Relaxed surfaces of LiMnN2 (I-42d)

Miller indices refer to the conventional cell with roughly a = 4.5 Å, c = 8.2 Å. A slab's termination, or an adsorbate's site, needn't be the most stable one. Unless it was free, the lattice is the bulk crystal's, which may come from another functional.

A (112) slab (16 Li, 16 Mn and 32 N atoms, net moment 1.9 μB), relaxed in r2SCAN with the first 32 atoms held:
64
Lattice="5.2243 0 0 0 6.4155 0 0 0 32.8694" pbc="T T F"
Li 3.24 1.609 12.223
Li 0.628 3.203 12.223
Mn 3.26 4.817 12.226
Mn 0.648 6.41 12.226
N 1.561 5.005 12.695
N 4.173 6.222 12.695
N 1.33 1.414 13.014
N 3.943 3.397 13.014
Mn 1.276 1.595 14.759
Mn 3.888 3.217 14.759
Li 1.279 4.82 14.773
Li 3.891 6.407 14.773
N 4.834 1.802 15.247
N 2.222 3.009 15.247
N 1.973 0.2 15.564
N 4.585 4.611 15.564
Li 4.538 1.609 17.306
Li 1.926 3.203 17.306
Mn 4.558 4.817 17.309
Mn 1.946 6.41 17.309
N 2.859 5.005 17.778
N 0.247 6.222 17.778
N 2.628 1.414 18.097
N 0.016 3.397 18.097
Mn 2.574 1.595 19.842
Mn 5.186 3.217 19.842
Li 2.577 4.82 19.855
Li 5.189 6.407 19.855
N 0.907 1.802 20.33
N 3.519 3.009 20.33
N 3.271 0.2 20.646
N 0.659 4.611 20.646
Li 1.909 1.603 7.262
Li 4.521 3.208 7.262
Mn 1.968 4.842 7.424
N 0.257 4.906 7.369
N 2.87 6.321 7.369
Mn 4.581 6.385 7.424
N 0.044 1.472 7.872
N 2.656 3.339 7.872
Mn 5.199 1.583 9.669
Mn 2.587 3.228 9.669
Li 0.005 4.837 9.719
Li 2.617 6.391 9.719
N 3.513 1.804 10.131
N 0.901 3.008 10.131
N 0.691 0.2 10.472
N 3.303 4.612 10.472
Mn 3.231 0.016 22.393
Li 0.613 1.582 22.386
Li 3.225 3.229 22.386
Mn 0.619 4.796 22.393
N 4.178 5.03 22.856
N 1.566 6.197 22.856
N 3.906 1.44 23.113
N 1.294 3.372 23.113
Mn 3.83 1.597 24.909
Mn 1.217 3.214 24.909
Li 1.219 0.03 25.141
Li 3.831 4.781 25.141
N 2.162 1.8 25.298
N 4.775 3.011 25.298
N 4.43 0.273 25.498
N 1.818 4.538 25.498

A (101) slab (24 Li, 24 Mn and 48 N atoms), relaxed in r2SCAN with the first 36 atoms held:
96
Lattice="8.2736 0 0 -1.6391 10.3632 0 0 0 26.1984" pbc="T T F"
N 0.09 1.377 11.114
N 3.829 3.956 11.111
N -0.729 6.558 11.114
N 3.009 9.137 11.111
Li 2.089 0.991 11.61
Li 5.815 3.573 11.609
Li 1.27 6.173 11.61
Li 4.996 8.755 11.609
N 1.235 4.2 12.343
N 0.416 9.381 12.343
N 5.779 1.622 12.353
N 4.959 6.804 12.353
Mn 7.473 1.174 12.605
Mn 2.901 3.774 12.61
Mn 6.653 6.356 12.605
Mn 2.082 8.956 12.61
N 3.044 2.092 13.097
N 6.759 4.674 13.097
N 2.224 7.273 13.097
N 5.939 9.856 13.097
Mn 4.566 1.369 13.587
Mn 0.017 3.972 13.611
Mn 3.746 6.55 13.587
Mn -0.803 9.154 13.611
N -0.16 2.239 13.843
N -0.979 7.421 13.843
N 3.571 4.825 13.856
N 2.752 10.006 13.856
Li 1.671 1.579 14.581
Li 5.402 4.162 14.583
Li 0.852 6.761 14.581
Li 4.582 9.344 14.583
N 5.065 2.163 15.088
N 0.53 4.743 15.085
N 4.246 7.345 15.088
N -0.29 9.924 15.085
N 3.249 0.752 7.283
N 2.43 5.933 7.283
Li 1.663 2.495 7.509
Li 0.843 7.676 7.509
Li 5.149 0.177 7.823
Li 4.33 5.359 7.823
N 0.818 0.879 8.413
N 4.519 3.404 8.369
N -0.002 6.061 8.413
N 3.699 8.585 8.369
Mn 2.476 0.375 8.606
Mn 1.657 5.556 8.606
Mn 6.128 2.96 8.794
Mn 5.309 8.141 8.794
N 1.814 3.833 9.026
N 0.994 9.014 9.026
N 6.332 1.211 9.071
N 5.512 6.393 9.071
Mn 7.861 0.574 9.602
Mn 3.318 3.154 9.64
Mn 7.041 5.756 9.602
Mn 2.499 8.336 9.64
N 3.125 1.438 9.901
N 6.915 4.051 9.945
N 2.305 6.619 9.901
N 6.095 9.232 9.945
Li 4.972 0.778 10.63
Li 0.469 3.358 10.564
Li 4.153 5.959 10.63
Li -0.35 8.54 10.564
Li 2.527 4.366 15.549
Li 1.708 9.547 15.548
Li 7.039 1.769 15.572
Li 6.219 6.95 15.572
N 2.493 2.442 16.266
N 6.203 4.993 16.283
N 1.673 7.624 16.266
N 5.384 10.175 16.283
Mn 4.166 1.967 16.574
Mn -0.437 4.522 16.589
Mn 3.346 7.148 16.574
Mn -1.256 9.703 16.589
N 4.288 0.295 17.065
N 3.469 5.476 17.066
N -0.356 2.872 17.16
N -1.176 8.054 17.16
Mn 1.181 2.02 17.35
Mn 0.361 7.201 17.35
Mn 5.001 4.725 17.599
Mn 4.182 9.907 17.599
N 1.093 0.375 17.849
N 4.779 3.013 17.839
N 0.273 5.557 17.849
N 3.959 8.194 17.839
Li 2.09 5.019 18.319
Li 1.271 10.2 18.319
Li 6.51 2.241 18.483
Li 5.691 7.422 18.483
N 6.327 0.241 18.895
N 5.508 5.422 18.895

A (110) slab (16 Li, 16 Mn and 32 N atoms), relaxed in r2SCAN:
64
Lattice="5.2243 0 0 -2.5958 10.1659 0 0 0 25.9039" pbc="T T F"
N 2.504 4.467 7.184
N 1.206 9.55 7.184
Li 2.091 2.526 7.428
Mn -1.256 5.023 7.439
Li 0.793 7.609 7.428
Mn -2.554 10.106 7.439
N 0.275 1.653 7.542
N -1.023 6.735 7.542
N -0.362 4.169 8.713
N -1.659 9.252 8.713
Mn -0.441 2.45 8.93
Mn -1.739 7.533 8.93
Li 1.472 5.022 8.951
Li 0.175 10.104 8.951
N 3.074 1.989 9.144
N 1.776 7.072 9.144
N 0.467 1.972 10.346
N -0.831 7.055 10.346
Mn 2.162 2.453 10.544
Li -1.102 4.97 10.526
Mn 0.864 7.536 10.544
Li -2.399 10.053 10.526
N 2.188 4.201 10.746
N 0.89 9.284 10.746
N 2.837 1.665 11.97
N 1.539 6.748 11.97
Li -0.469 2.45 12.144
Mn 1.499 5.002 12.144
Li -1.767 7.533 12.144
Mn 0.201 10.085 12.144
N -0.174 4.517 12.348
N -1.472 9.599 12.348
N 2.438 4.517 13.556
N 1.14 9.599 13.556
Li 2.143 2.45 13.76
Mn -1.113 5.002 13.76
Li 0.845 7.533 13.76
Mn -2.411 10.085 13.76
N 0.224 1.665 13.934
N -1.073 6.748 13.934
N -0.424 4.201 15.158
N -1.722 9.284 15.158
Mn -0.45 2.453 15.359
Li 1.511 4.97 15.378
Mn -1.748 7.536 15.359
Li 0.213 10.053 15.378
N 3.079 1.972 15.558
N 1.782 7.055 15.558
N 0.462 1.989 16.76
N -0.836 7.072 16.76
Mn 2.171 2.45 16.974
Li -1.14 5.022 16.953
Mn 0.874 7.533 16.974
Li -2.438 10.104 16.953
N 2.251 4.169 17.191
N 0.953 9.252 17.191
N 2.887 1.653 18.362
N 1.589 6.735 18.362
Li -0.521 2.526 18.476
Mn 1.356 5.023 18.465
Li -1.819 7.609 18.476
Mn 0.058 10.106 18.465
N -0.109 4.467 18.72
N -1.406 9.55 18.72

A (100) slab (40 Li, 40 Mn and 80 N atoms), relaxed in r2SCAN:
160
Lattice="12.261 0 0 1.1448 12.2446 0 0 0 25.6345" pbc="T T F"
N 5.482 3.331 7.246
N 12.185 9.453 7.246
N 4.835 0.015 7.314
N 10.92 2.843 7.283
N 11.538 6.137 7.314
N 5.362 8.965 7.283
N 8.201 3.074 7.407
N 2.643 9.196 7.407
Mn 9.715 3.078 8.243
Mn 6.681 3.165 8.229
Mn 4.157 9.201 8.243
Mn 1.123 9.287 8.228
Li 12.235 0.067 8.424
Li 3.839 3.159 8.389
Li 12.55 3.177 8.373
Li 6.675 6.19 8.424
Li 6.992 9.299 8.373
Li 10.542 9.282 8.389
Mn 3.602 0.009 8.527
Mn 10.304 6.131 8.527
Mn 5.948 0.13 8.578
Li 8.768 0.24 8.595
Mn 12.651 6.253 8.579
Li 3.209 6.362 8.595
N 6.612 1.59 9.143
N 1.054 7.712 9.143
N 9.841 4.62 9.158
N 4.283 10.743 9.158
N 3.16 1.52 9.325
N 0.989 4.779 9.306
N 9.863 7.642 9.325
N 7.692 10.902 9.306
N 9.727 1.713 9.446
N 6.601 4.5 9.433
N 4.169 7.835 9.446
N 1.043 10.622 9.433
N 0.315 1.583 9.647
N 7.018 7.705 9.647
N 3.741 4.707 9.681
N 10.444 10.83 9.681
Mn 1.854 1.609 10.493
Mn 8.557 7.732 10.493
Li 4.908 1.645 10.62
Mn 11.043 1.593 10.563
Mn 2.208 4.631 10.562
Li 11.422 4.632 10.596
Mn 5.28 4.679 10.562
Li 8.337 4.68 10.555
Mn 5.485 7.715 10.564
Li 11.61 7.768 10.62
Li 2.779 10.802 10.555
Li 5.864 10.755 10.596
Mn 8.911 10.754 10.562
Mn 11.983 10.801 10.562
Li 7.999 1.649 10.659
Li 2.441 7.771 10.659
N 10.958 0.075 11.439
N 2.028 3.123 11.405
N 5.399 6.197 11.439
N 8.731 9.245 11.405
N 1.997 0.295 11.65
N 8.699 6.417 11.65
N 11.034 2.938 11.694
N 5.292 3.333 11.692
N 2.121 5.987 11.697
N 5.476 9.06 11.694
N 11.995 9.456 11.692
N 8.824 12.109 11.697
N 4.838 0.085 11.965
N 8.162 3.158 11.996
N 11.541 6.207 11.965
N 2.604 9.28 11.996
Li 0.237 0.078 12.807
Mn 3.306 0.074 12.803
Li 9.441 0.075 12.844
Li 0.513 3.15 12.837
Li 3.553 3.149 12.824
Mn 9.701 3.143 12.823
Mn 6.614 3.159 12.849
Li 3.883 6.198 12.844
Li 6.94 6.2 12.807
Mn 10.009 6.197 12.803
Mn 1.056 9.281 12.849
Mn 4.143 9.265 12.823
Li 7.216 9.272 12.837
Li 10.256 9.271 12.824
Mn 6.377 0.071 12.852
Mn 0.819 6.193 12.852
N 6.489 1.611 13.69
N 9.864 4.681 13.669
N 0.931 7.733 13.69
N 4.306 10.803 13.669
N 3.22 1.417 13.953
N 9.777 1.8 13.97
N 6.545 4.475 14.002
N 0.868 4.875 14.014
N 9.923 7.539 13.953
N 4.219 7.923 13.97
N 13.248 10.597 14.002
N 7.57 10.997 14.014
N 0.362 1.61 14.209
N 7.065 7.732 14.208
N 3.698 4.65 14.261
N 10.401 10.772 14.261
Li 8.054 1.561 15.029
Li 8.36 4.622 15.01
Li 2.496 7.683 15.029
Li 2.802 10.744 15.011
Mn 1.883 1.554 15.079
Mn 11.11 1.633 15.104
Li 4.932 1.668 15.058
Mn 5.201 4.703 15.12
Li 11.369 4.718 15.121
Mn 8.586 7.676 15.079
Mn 5.552 7.755 15.104
Li 11.635 7.79 15.058
Li 5.811 10.84 15.121
Mn 11.904 10.826 15.12
Mn 2.173 4.633 15.175
Mn 8.876 10.755 15.174
N 10.978 0.119 15.992
N 2.038 3.061 15.987
N 5.42 6.241 15.992
N 8.74 9.184 15.987
N 1.897 0.223 16.165
N 11.047 2.99 16.215
N 8.6 6.346 16.165
N 5.489 9.112 16.215
N 5.246 3.488 16.388
N 2.198 5.903 16.374
N 11.949 9.611 16.388
N 8.901 12.026 16.374
N 4.763 0.102 16.526
N 8.163 3.227 16.506
N 11.466 6.225 16.526
N 2.605 9.35 16.506
Mn 6.303 0.431 17.135
Mn 6.654 2.737 17.106
Li 7.038 5.57 17.054
Mn 0.745 6.553 17.135
Mn 1.096 8.86 17.106
Li 1.479 11.693 17.054
Li 0.493 2.905 17.209
Li 7.196 9.027 17.209
Li 9.453 0.342 17.294
Li 3.583 2.891 17.292
Li 3.895 6.464 17.294
Li 10.286 9.013 17.292
Mn 3.202 0.093 17.442
Mn 9.739 3.177 17.436
Mn 9.905 6.215 17.442
Mn 4.181 9.299 17.436
N 9.735 4.704 18.252
N 4.177 10.827 18.252
N 3.029 1.324 18.384
N 6.436 1.62 18.369
N 9.794 1.965 18.419
N 9.731 7.446 18.384
N 0.878 7.742 18.369
N 4.236 8.087 18.419
